Relaxed crystal structures

BaAg3Si (P4/nmm), relaxed in r2SCAN:
{"group": "P4/nmm", "origin": 2, "cell": {"a": 6.427, "c": 5.608}, "sites": [["Ba", "2a", 0.75, 0.25, 0], ["Ag", "2c", 0.25, 0.25, 0.1884], ["Ag", "4e", 0, 0, 0.5], ["Si", "2c", 0.25, 0.25, 0.719]]}
